Relaxed structures: In0.4375Ga0.5625As0.5Sb0.5/AlSb on InAs(001)

Each layer is strained to the substrate's lattice, and an alloy is one quasirandom cell.

A superlattice of the two layers (Al24As12Ga13In11Sb36), relaxed in r2SCAN:
96
Lattice="8.6069 0 0 0 8.6069 0 0 0 36.8367" pbc="T T T"
Ga 4.238 4.299 0.622
Ga 4.308 0.016 0.688
Ga 0.071 4.313 0.696
In 8.584 8.605 0.776
As 2.193 4.329 2.019
Sb 6.415 4.251 2.148
As 2.287 8.591 2.098
As 6.304 0.064 2.174
In 2.227 2.176 3.548
Ga 6.363 2.052 3.621
In 2.288 6.443 3.63
In 6.31 6.561 3.765
Sb 8.525 2.093 5.089
Sb 4.371 2.148 5.332
Sb 0.038 6.499 5.251
As 4.256 6.5 5.41
Ga 4.329 4.414 6.742
In 8.552 4.242 6.827
Ga 4.246 8.542 6.859
In 0.096 0.056 6.967
Sb 2.271 4.223 8.34
As 2.304 0.067 8.39
Sb 6.311 4.341 8.464
Sb 6.349 8.573 8.488
Ga 2.338 2.058 9.838
Ga 6.287 2.162 9.944
In 2.206 6.527 9.938
Ga 6.406 6.444 10.059
Sb 0.038 2.204 11.217
As 8.537 6.402 11.343
As 4.276 2.123 11.394
As 4.379 6.484 11.486
Ga 4.239 4.286 12.713
Ga 0.081 4.374 12.73
Ga 4.329 0.022 12.814
In 8.568 8.548 12.867
As 2.175 4.342 14.086
Sb 6.448 4.22 14.189
As 2.27 8.573 14.18
As 6.328 0.066 14.301
In 2.172 2.173 15.604
Ga 6.422 2.071 15.724
In 2.27 6.436 15.72
In 6.328 6.508 15.81
Sb 8.543 2.126 17.283
Sb 4.356 2.158 17.335
As 4.274 6.448 17.447
Sb 0.02 6.462 17.372
Al 8.587 4.275 18.848
Al 4.314 4.39 18.812
Al 4.291 8.519 18.804
Al 0.008 0.011 18.883
Sb 2.172 0.001 20.406
Sb 2.158 4.294 20.373
Sb 6.44 4.316 20.404
Sb 6.432 8.59 20.39
Al 6.432 2.147 21.936
Al 2.171 2.157 21.95
Al 2.145 6.442 21.942
Al 6.458 6.457 21.967
Sb 4.305 2.153 23.521
Sb 8.602 2.152 23.48
Sb 4.295 6.449 23.507
Sb 0.004 6.452 23.512
Al 0.001 0.007 25.051
Al -0.001 4.294 25.057
Al 4.302 4.305 25.071
Al 4.3 8.601 25.064
Sb 2.146 0.002 26.615
Sb 6.459 0 26.611
Sb 2.148 4.3 26.622
Sb 6.458 4.302 26.618
Al 2.149 2.148 28.176
Al 6.457 2.149 28.172
Al 2.148 6.458 28.172
Al 6.458 6.456 28.168
Sb 4.305 2.144 29.725
Sb 8.606 2.153 29.734
Sb 4.306 6.464 29.723
Sb 8.604 6.455 29.73
Al 4.312 0.001 31.296
Al 0.004 4.307 31.29
Al 4.3 4.304 31.263
Al 8.599 8.606 31.285
Sb 2.166 4.312 32.837
Sb 6.442 4.303 32.824
Sb 2.146 8.603 32.833
Sb 6.463 0.005 32.865
Al 2.155 2.149 34.378
Al 6.453 2.174 34.41
Al 6.446 6.438 34.397
Al 2.165 6.462 34.403
Sb 4.289 2.141 35.946
Sb 0.016 2.225 35.935
Sb 8.605 6.39 35.926
Sb 4.31 6.476 35.969
